Relaxed structures: Ta(110) on ZrO2(110) (polar orthorhombic hafnia structure)

The metal film is strained to fit the substrate, and the learned potential PET-MAD placed it. DFT then relaxed the substrate's upper half and the film's two nearest planes, with the rest of the film rigid.

The substrate's slab alone (48 O and 24 Zr atoms), relaxed in r2SCAN+rVV10:
72
Lattice="-7.3076 5.0843 0 -7.3076 -5.0843 0 0 0 29.5985" pbc="T T F"
O -6.895 -1.652 5.522
O -9.794 1.207 5.5
O -2.486 1.207 5.5
O -6.895 3.432 5.522
O -9.684 -1.245 5.686
O -2.376 -1.245 5.686
Zr -11.385 0.017 5.941
Zr -4.077 0.017 5.941
Zr -8.015 -0.075 5.969
Zr -0.707 -0.075 5.969
O -13.302 0.846 6.035
O -5.995 0.846 6.035
O -11.787 -1.805 6.818
O -4.48 -1.805 6.818
Zr -9.81 -2.55 7.251
Zr -6.332 -2.519 7.267
Zr -9.81 2.534 7.251
Zr -6.332 2.565 7.267
O -8.114 -3.813 7.598
O -8.114 1.271 7.598
O -8.056 -1.252 7.718
O -10.989 0.742 7.717
O -3.681 0.742 7.717
O -8.056 3.832 7.718
O -5.965 -3.821 9.092
O -10.411 -1.829 9.13
O -3.103 -1.829 9.13
O -5.965 1.264 9.092
O -5.863 -1.271 9.201
O -5.863 3.813 9.201
Zr -7.686 0.022 9.422
Zr -0.378 0.022 9.422
Zr -11.505 -0.018 9.591
Zr -4.197 -0.018 9.591
O -9.514 0.711 10.001
O -2.206 0.711 10.001
O -7.998 -1.832 10.467
O -7.998 3.253 10.467
Zr -6.017 -2.56 10.867
Zr -6.017 2.525 10.867
Zr -9.836 -2.519 11.035
Zr -9.836 2.566 11.035
O -7.113 -4.372 11.326
O -7.113 0.713 11.326
O -11.659 1.272 11.256
O -4.352 1.272 11.256
O -11.557 -1.278 11.364
O -4.249 -1.278 11.364
O -6.529 -1.798 12.742
O -9.466 1.292 12.739
O -2.158 1.292 12.739
O -6.529 3.287 12.742
O -9.409 -1.269 12.859
O -2.101 -1.269 12.859
Zr -11.189 0.025 13.191
Zr -7.71 -0.007 13.206
Zr -3.882 0.025 13.191
Zr -0.402 -0.007 13.206
O -13.042 0.739 13.638
O -5.734 0.739 13.638
O -11.525 -1.693 14.424
O -4.218 -1.693 14.424
Zr -9.507 -2.614 14.488
Zr -6.135 -2.525 14.518
Zr -9.507 2.47 14.488
Zr -6.135 2.56 14.518
O -7.838 -3.786 14.77
O -7.838 1.299 14.77
O -10.629 0.894 14.935
O -3.321 0.894 14.935
O -7.727 -1.333 14.958
O -7.727 3.751 14.958

The strained film alone (36 Ta atoms), relaxed in r2SCAN+rVV10:
36
Lattice="-7.3076 5.0843 0 -7.3076 -5.0843 0 0 0 29.5985" pbc="T T F"
Ta -6.383 -3.832 17.501
Ta -8.819 -2.138 17.501
Ta -5.571 -1.008 17.501
Ta -11.255 -0.443 17.501
Ta -2.323 0.122 17.501
Ta -8.007 0.687 17.501
Ta -4.759 1.817 17.501
Ta -10.443 2.382 17.501
Ta -7.195 3.512 17.501
Ta -8.007 -4.399 19.611
Ta -4.76 -3.269 19.611
Ta -10.443 -2.704 19.611
Ta -7.195 -1.574 19.611
Ta -12.879 -1.009 19.611
Ta -3.948 -0.444 19.611
Ta -9.631 0.12 19.611
Ta -6.384 1.25 19.611
Ta -8.819 2.945 19.611
Ta -6.382 -3.835 21.839
Ta -8.818 -2.141 21.839
Ta -5.57 -1.011 21.839
Ta -11.254 -0.446 21.839
Ta -2.322 0.119 21.839
Ta -8.006 0.684 21.839
Ta -4.758 1.814 21.839
Ta -10.442 2.379 21.839
Ta -7.194 3.509 21.839
Ta -8.006 -4.4 24.169
Ta -4.758 -3.27 24.169
Ta -10.442 -2.706 24.169
Ta -7.194 -1.576 24.169
Ta -12.878 -1.011 24.169
Ta -3.946 -0.446 24.169
Ta -9.63 0.119 24.169
Ta -6.382 1.249 24.169
Ta -8.818 2.944 24.169
